Relaxed point defects in SiCu2S3 (Cc)

Each is one defect in a periodic cell, named by the atoms that it adds and removes. Nearby atoms may have rearranged, and its site needn't be the most stable one. Unless it was free, the lattice is the bulk crystal's, which may come from another functional.

One S vacancy (Cu16S23Si8, charge -2), loosely relaxed in r2SCAN:
47
Lattice="-5.0773 5.552 6.0146 -5.0773 -5.552 6.0146 7.5371 5.552 5.9062" pbc="T T T"
Si -0.903 -0.963 3.078
S 1.153 3.026 3.53
S -1.954 0.858 3.773
Cu 1.457 2.256 5.555
Cu -1.393 4.919 5.842
Cu -1.96 -2.72 5.995
Si -1.837 0.98 6.014
Cu -4.96 2.825 6.008
Cu 4.247 4.635 5.979
Si -5.037 -4.648 6.102
S -2.688 2.835 6.495
S 0.171 0.795 6.623
Si 0.605 5.906 6.642
S 3.36 2.649 6.676
S 6.494 4.66 6.733
S -2.937 -0.8 6.762
Cu -2.804 2.802 8.775
Cu -6.112 -2.768 8.884
Cu -6.033 0.996 8.938
Cu 0.202 1.087 8.928
Cu 3.358 2.775 8.948
Si 0.459 4.865 8.934
Cu 3.382 6.503 8.852
Si -2.872 -0.733 9.015
Cu -2.997 6.573 9.013
S -0.656 3.078 9.537
S -7.109 -0.881 9.627
S -3.87 0.99 9.608
S -3.952 4.596 9.647
S 2.439 8.446 9.626
S -0.858 -0.799 9.677
S -7.037 2.889 9.707
S 2.407 0.836 9.762
S 2.415 4.657 9.761
S -0.787 6.506 9.888
Cu -1.034 2.564 11.804
Cu -3.923 4.327 11.947
Cu 2.349 4.516 12.028
Si -0.646 6.496 12.055
S 1.3 2.552 12.537
S -2.172 0.752 12.645
S 1.39 6.517 12.573
S -8.075 0.897 12.678
S -1.718 4.665 12.776
S -4.965 2.505 12.85
Si -1.599 4.598 15.011
Cu -4.886 2.884 15.074

One Cu vacancy (Cu15S24Si8, charge -1), loosely relaxed in r2SCAN:
47
Lattice="-5.0773 5.552 6.0146 -5.0773 -5.552 6.0146 7.5371 5.552 5.9062" pbc="T T T"
Si -0.892 -0.939 3.085
S 1.181 2.884 3.646
S -2.003 0.849 3.816
Cu 1.158 2.779 5.936
Cu 4.32 4.586 5.883
Cu -1.929 -2.73 5.962
Cu -1.986 4.589 5.978
Si -5.033 -4.61 6.085
Si -1.842 0.956 6.076
S 0.163 0.849 6.57
S 3.379 2.659 6.597
S -2.932 2.653 6.686
S 6.497 4.716 6.727
S -2.961 -0.836 6.816
S 0.198 4.692 6.798
Cu 0.198 0.965 8.846
Cu 3.376 2.75 8.87
Cu 3.358 6.515 8.893
Cu -6.089 -2.81 8.96
Cu -6.095 0.969 8.981
Cu -2.957 2.773 8.967
Si 0.294 4.601 9.037
Cu -2.974 6.474 8.966
Si -2.848 -0.95 9.058
S -0.821 -0.932 9.615
S -0.743 2.877 9.633
S 2.321 4.621 9.597
S 2.413 8.454 9.597
S -7.122 -0.925 9.698
S 2.395 0.854 9.745
S -7.058 2.902 9.681
S -4.003 4.62 9.722
S -3.907 0.838 9.816
S -0.756 6.399 9.785
Cu -0.762 2.835 11.919
Cu 2.398 4.592 11.888
Cu 2.424 8.387 11.874
Si -0.65 6.478 12.049
Si -3.828 0.97 12.078
S -1.786 0.924 12.612
S -4.81 2.708 12.603
S 1.445 2.658 12.589
S 1.383 6.502 12.589
S -8.088 0.949 12.678
S -1.723 4.728 12.799
Cu -4.867 2.734 14.865
Si -1.601 4.615 14.999

One Si vacancy (Cu16S24Si7, charge -4), loosely relaxed in r2SCAN:
47
Lattice="-5.0773 5.552 6.0146 -5.0773 -5.552 6.0146 7.5371 5.552 5.9062" pbc="T T T"
Si -0.957 -1.013 2.953
S 1.135 2.885 3.649
S -1.987 0.832 3.819
Cu 1.174 2.804 5.914
Si -1.925 0.926 6.039
Cu 4.385 4.582 5.973
Cu -1.99 4.69 5.999
Cu -1.966 -2.804 6.059
S 0.108 0.922 6.612
S 3.376 2.643 6.576
S -2.917 2.687 6.628
S -2.969 -0.876 6.819
S 0.239 4.707 6.791
S 6.495 4.746 6.794
Cu -6.203 -2.789 8.839
Cu 0.265 0.924 8.895
Cu 3.402 2.696 8.873
Cu -2.932 2.762 8.909
Cu -2.919 6.515 8.905
Cu 3.36 6.529 8.88
Cu -6.145 0.96 8.992
Si 0.335 4.596 9.033
Cu 0.234 8.296 8.954
Si -2.867 -0.982 9.057
S -0.847 -0.927 9.641
S -0.725 2.884 9.6
S 2.351 4.616 9.604
S 2.428 8.467 9.605
S -7.181 -0.932 9.686
S 2.387 0.841 9.691
S -4.011 4.613 9.657
S -3.907 0.848 9.811
S -7.062 2.879 9.779
S -0.753 6.383 9.794
Cu -0.593 2.869 11.941
Cu -3.885 4.611 11.919
Cu 2.378 8.447 11.921
Cu 2.275 4.492 11.961
Si -0.626 6.478 12.033
Si -3.768 0.958 12.074
S -1.745 0.967 12.582
S 1.483 2.548 12.566
S 1.392 6.502 12.596
S -8.071 0.937 12.725
S -4.795 2.677 12.676
S -1.706 4.699 12.724
Si -1.681 4.726 15.018

One interstitial S atom (Cu16S25Si8, charge -2), loosely relaxed in r2SCAN:
49
Lattice="-5.0773 5.552 6.0146 -5.0773 -5.552 6.0146 7.5371 5.552 5.9062" pbc="T T T"
Si -0.992 -0.951 3.026
Cu -1.092 2.781 3.021
S 1.168 2.766 3.449
S -2.045 0.834 3.803
Cu 1.562 2.356 5.625
Cu 4.306 4.594 5.924
Si -1.873 0.892 6.036
Cu -5.081 2.846 6.048
Cu -1.421 4.278 5.964
S 0.811 4.322 6.479
S 0.165 0.825 6.559
S -2.853 2.624 6.632
S 6.45 4.733 6.698
S -2.945 -0.893 6.786
S 3.486 2.663 6.799
S -1.38 5.6 7.794
Cu -3.338 6.403 8.486
Cu 0.014 0.965 8.815
Cu -2.917 2.672 8.917
Cu 3.281 6.478 8.935
Si -2.877 -1.009 9.022
Cu 3.223 2.81 9.04
Cu 0.226 8.281 8.974
Si 0.032 4.745 9.075
Cu -6.091 0.976 9.223
S -0.879 -0.964 9.638
S -4.051 4.57 9.573
S 2.145 4.675 9.647
S 2.152 0.865 9.657
S -7.135 2.93 9.711
S -0.795 2.869 9.72
S 2.401 8.445 9.681
S -7.17 -0.907 9.821
S -3.873 0.816 9.797
S -0.619 6.51 10.269
Si 2.222 1.092 11.885
Cu -3.939 4.454 11.863
Cu 2.374 4.613 11.911
Si -3.72 0.747 12.038
Cu -6.898 2.835 11.977
Cu -0.9 2.924 11.968
S -8.403 1.116 12.232
Si -0.44 6.537 12.336
S -1.721 0.971 12.663
S -4.752 2.542 12.67
S 1.26 2.775 12.652
S -1.7 4.793 12.942
S 1.581 6.511 12.869
Si -1.667 4.647 15.142

One interstitial Cu atom (Cu17S24Si8, charge +1), relaxed in r2SCAN:
49
Lattice="-5.0773 5.552 6.0146 -5.0773 -5.552 6.0146 7.5371 5.552 5.9062" pbc="T T T"
Si -0.95 -0.9 3.054
S 1.256 2.813 3.627
S -1.953 0.899 3.826
Cu -1.928 -2.703 5.945
Cu 1.206 2.839 5.896
Cu 4.331 4.612 5.891
Cu -1.923 4.636 5.968
Si -5.019 -4.557 6.083
Si -1.835 0.915 6.064
S 0.179 0.959 6.625
S -2.932 2.664 6.593
S 3.391 2.689 6.602
S 6.503 4.766 6.732
S -2.935 -0.84 6.821
S 0.281 4.727 6.817
Cu -2.158 3.916 8.381
Cu -4.095 2.5 8.58
Cu -6.137 1 8.945
Cu 0.227 0.978 8.906
Cu 3.381 2.75 8.865
Cu -2.84 6.425 8.923
Cu 3.42 6.586 8.882
Cu -6.014 -2.767 8.98
Si -2.797 -0.997 9.067
Si 0.448 4.654 9.065
S -0.783 -0.907 9.628
S -0.62 2.944 9.649
S 2.464 4.676 9.61
S 2.443 8.47 9.63
S -7.099 -0.911 9.695
S -7.058 2.925 9.689
S -3.995 4.578 9.68
S 2.41 0.875 9.751
S -0.68 6.435 9.784
S -3.957 0.705 9.866
Cu -0.718 2.856 11.918
Cu 2.435 4.609 11.884
Cu 2.37 8.42 11.93
Cu -3.863 4.607 11.989
Si -0.638 6.525 12.03
Si -3.753 0.972 12.072
S -1.732 0.97 12.613
S 1.472 2.703 12.608
S 1.389 6.492 12.58
S -8.063 0.97 12.654
S -4.828 2.678 12.654
S -1.692 4.729 12.787
Cu -4.802 2.785 14.927
Si -1.592 4.632 15.035

One interstitial Si atom (Cu16S24Si9, charge +2), relaxed in r2SCAN:
49
Lattice="-5.0773 5.552 6.0146 -5.0773 -5.552 6.0146 7.5371 5.552 5.9062" pbc="T T T"
Si -0.995 -0.952 3.026
S 1.119 2.931 3.616
S -2.004 0.845 3.802
Cu -2.008 4.589 5.833
Cu 1.277 2.779 5.867
Cu 4.321 4.584 5.885
Cu -1.916 -2.706 5.968
Si -1.823 0.886 6.032
Si -5.105 -4.598 6.057
S 0.187 0.945 6.606
S -2.97 2.602 6.624
S 3.398 2.691 6.668
S 0.333 4.676 6.675
S 6.502 4.696 6.715
S -2.945 -0.843 6.801
Si -2.185 4.631 8.12
Cu -6.138 -2.844 8.93
Cu 0.223 0.921 8.888
Cu 3.346 2.769 8.926
Cu 3.334 6.48 8.904
Si -2.824 -0.952 9.039
Cu -6.103 0.988 9.001
Cu -2.856 2.576 8.986
Si 0.208 4.612 8.997
Cu -2.849 6.654 9.092
S -7.128 -0.933 9.627
S -0.817 -0.939 9.622
S 2.248 4.625 9.583
S 2.415 8.427 9.599
S 2.396 0.853 9.746
S -0.689 2.787 9.734
S -7.064 2.888 9.707
S -4.001 4.609 9.686
S -3.94 0.805 9.807
S -0.684 6.494 9.905
Cu 2.416 4.615 11.848
Cu 2.357 8.377 11.85
Si -3.729 0.942 12.041
Cu -0.72 2.828 11.992
Cu -3.864 4.585 12.011
Si -0.596 6.545 12.12
S -1.725 0.934 12.636
S -8.115 0.98 12.649
S -4.819 2.646 12.638
S 1.48 2.696 12.584
S 1.433 6.486 12.644
S -1.699 4.732 12.792
Cu -4.831 2.764 14.907
Si -1.632 4.599 15.018

S in place of one Cu atom (Cu15S25Si8, charge +1), loosely relaxed in r2SCAN:
48
Lattice="-5.0773 5.552 6.0146 -5.0773 -5.552 6.0146 7.5371 5.552 5.9062" pbc="T T T"
Si -1.034 -0.902 2.99
S 1.199 2.92 3.63
S -2.011 0.901 3.816
Cu 4.284 4.592 5.84
Cu -2.023 -2.767 5.923
Cu 1.292 2.791 5.895
Si -1.994 0.955 6.048
Cu -1.937 4.568 6.017
Si -5.053 -4.605 6.083
S 0.106 1.003 6.607
S 3.435 2.645 6.613
S -2.954 2.679 6.724
S 6.446 4.71 6.683
S -2.957 -0.866 6.805
S 0.229 4.595 6.813
Cu -6.075 -2.786 8.949
Cu 0.24 0.98 8.921
Cu 3.389 2.732 8.876
Cu 3.345 6.505 8.893
Cu -2.811 6.637 8.899
Cu -6.071 0.955 8.991
Cu -2.956 2.793 9.004
Si 0.342 4.586 9.049
Cu 0.287 8.266 9.018
Si -2.822 -0.911 9.055
S -3.983 4.774 9.441
S -0.789 -0.929 9.583
S -0.742 2.867 9.628
S 2.359 4.601 9.613
S 2.469 8.451 9.629
S -7.026 2.896 9.673
S -7.061 -0.923 9.757
S 2.424 0.847 9.754
S -3.905 0.855 9.845
S -0.721 6.357 9.847
S -4.54 4.73 11.526
Cu -0.748 2.808 11.913
Cu 2.397 4.582 11.888
Cu 2.404 8.397 11.885
Si -3.807 0.866 12.104
Si -0.587 6.452 12.098
S -1.779 0.923 12.627
S 1.444 2.661 12.598
S 1.44 6.497 12.62
S -8.108 0.901 12.657
S -5 2.389 12.822
S -1.62 4.703 12.863
Si -1.532 4.609 15.048

Cu in place of one Si atom (Cu17S24Si7, charge -3), relaxed in r2SCAN:
48
Lattice="-5.0773 5.552 6.0146 -5.0773 -5.552 6.0146 7.5371 5.552 5.9062" pbc="T T T"
Si -0.962 -1.008 2.972
S 1.135 2.888 3.64
S -1.993 0.828 3.813
Cu 1.178 2.8 5.906
Cu 4.327 4.584 5.938
Cu -1.96 -2.744 6.045
Si -1.912 0.929 6.036
Cu -1.939 4.617 5.999
Cu -5.001 -4.645 6.068
S 0.113 0.926 6.606
S 3.367 2.644 6.582
S -2.917 2.675 6.637
S -2.976 -0.855 6.817
S 0.264 4.702 6.799
S 6.453 4.656 6.775
Cu -6.189 -2.784 8.945
Cu 0.235 0.943 8.889
Cu 3.405 2.724 8.864
Cu -2.932 2.751 8.918
Cu 3.362 6.526 8.876
Cu 0.229 8.295 8.941
Cu -6.137 0.974 9
Si 0.34 4.605 9.042
Cu -2.932 6.516 8.95
Si -2.866 -0.969 9.058
S -0.842 -0.923 9.628
S -0.728 2.893 9.602
S -4.013 4.611 9.633
S 2.358 4.619 9.613
S 2.424 8.464 9.594
S -7.186 -0.903 9.708
S 2.376 0.857 9.666
S -3.912 0.849 9.812
S -7.069 2.883 9.781
S -0.751 6.39 9.796
Cu -0.683 2.865 11.908
Cu -3.904 4.611 11.897
Cu 2.36 4.562 11.931
Cu 2.421 8.394 11.886
Si -0.634 6.484 12.034
Si -3.771 0.96 12.071
S -1.748 0.965 12.586
S 1.4 2.712 12.64
S 1.379 6.509 12.611
S -7.946 0.924 12.749
S -4.798 2.681 12.669
S -1.734 4.716 12.728
Si -1.671 4.707 15.014

Si in place of one S atom (Cu16S23Si9, charge -2), loosely relaxed in r2SCAN:
48
Lattice="-5.0773 5.552 6.0146 -5.0773 -5.552 6.0146 7.5371 5.552 5.9062" pbc="T T T"
Cu -1.001 2.751 2.991
Si -0.897 -0.948 3.068
S 1.217 2.863 3.594
S -1.981 0.838 3.818
Cu 1.249 2.792 5.899
Cu -2.043 4.579 5.936
Cu 4.293 4.634 5.921
Si -5.055 -4.568 6.102
Si -1.871 0.937 6.068
S 0.151 0.919 6.622
S -2.986 2.615 6.633
S 3.399 2.674 6.638
Si 0.083 4.555 6.649
S 6.497 4.72 6.728
S -2.916 -0.87 6.812
Cu 0.188 0.979 8.924
Cu -2.835 2.738 8.905
Cu 3.379 2.762 8.914
Si 0.336 4.566 8.884
Cu -2.888 6.494 8.926
Cu 3.341 6.485 8.901
Cu 0.185 8.27 8.898
Cu -6.054 0.95 9.009
Si -2.847 -0.928 9.067
S -0.82 -0.934 9.637
S -3.943 4.607 9.613
S 2.398 8.45 9.585
S -7.158 -0.922 9.668
S -7.021 2.891 9.692
S -0.715 2.887 9.714
S 2.343 4.615 9.673
S -3.86 0.872 9.765
S 2.382 0.86 9.756
S -0.738 6.378 9.824
Cu -3.91 4.599 11.899
Cu 2.438 4.603 11.933
Cu 2.362 8.372 11.852
Cu -6.979 2.782 11.989
Cu -0.757 2.874 11.961
Si -0.637 6.523 12.018
Si -3.844 0.843 12.122
S -8.113 0.927 12.634
S -1.766 0.991 12.636
S -4.801 2.696 12.643
S 1.439 2.695 12.63
S 1.378 6.483 12.62
S -1.751 4.748 12.77
Si -1.632 4.619 15.004

Si in place of one Cu atom (Cu15S24Si9, charge +3), loosely relaxed in r2SCAN:
48
Lattice="-5.0773 5.552 6.0146 -5.0773 -5.552 6.0146 7.5371 5.552 5.9062" pbc="T T T"
Si -1.022 -0.958 3.087
S 1.155 2.885 3.657
S -1.994 0.864 3.824
Cu 1.192 2.835 5.93
Cu -2.013 4.605 5.919
Cu 4.34 4.602 5.909
Cu -1.974 -2.725 5.97
Si -1.977 0.881 6.038
Si -5.041 -4.577 6.14
S 0.177 0.856 6.622
S 3.362 2.688 6.62
S -2.888 2.654 6.675
S -2.999 -0.878 6.823
S 6.537 4.693 6.782
S 0.183 4.765 6.753
Cu 0.25 0.946 8.938
Cu 3.372 2.724 8.89
Cu 3.354 6.511 8.897
Cu -6.093 -2.804 8.961
Cu -6.125 0.941 8.975
Cu -2.882 2.709 8.955
Si 0.35 4.623 9.007
Cu -2.927 6.525 8.983
Si -2.85 -0.964 9.071
S -7.161 -0.946 9.645
S -0.826 -0.915 9.629
S -0.699 2.889 9.563
S 2.358 4.616 9.588
S -7.056 2.854 9.716
S -3.937 4.601 9.717
S -0.738 6.44 9.707
S 2.385 8.394 9.661
S -3.928 0.85 9.787
S 2.393 0.855 9.792
Cu -0.749 2.829 11.836
Si -3.917 4.613 11.887
Cu 2.359 4.578 11.862
Si -0.654 6.587 11.929
Cu 2.417 8.322 11.947
Si -3.712 0.903 11.983
S -1.738 0.964 12.625
S 1.41 2.676 12.61
S -4.811 2.767 12.617
S 1.324 6.449 12.599
S -8.079 0.936 12.716
S -1.816 4.688 12.654
Cu -4.832 2.808 14.909
Si -1.67 4.58 15.168
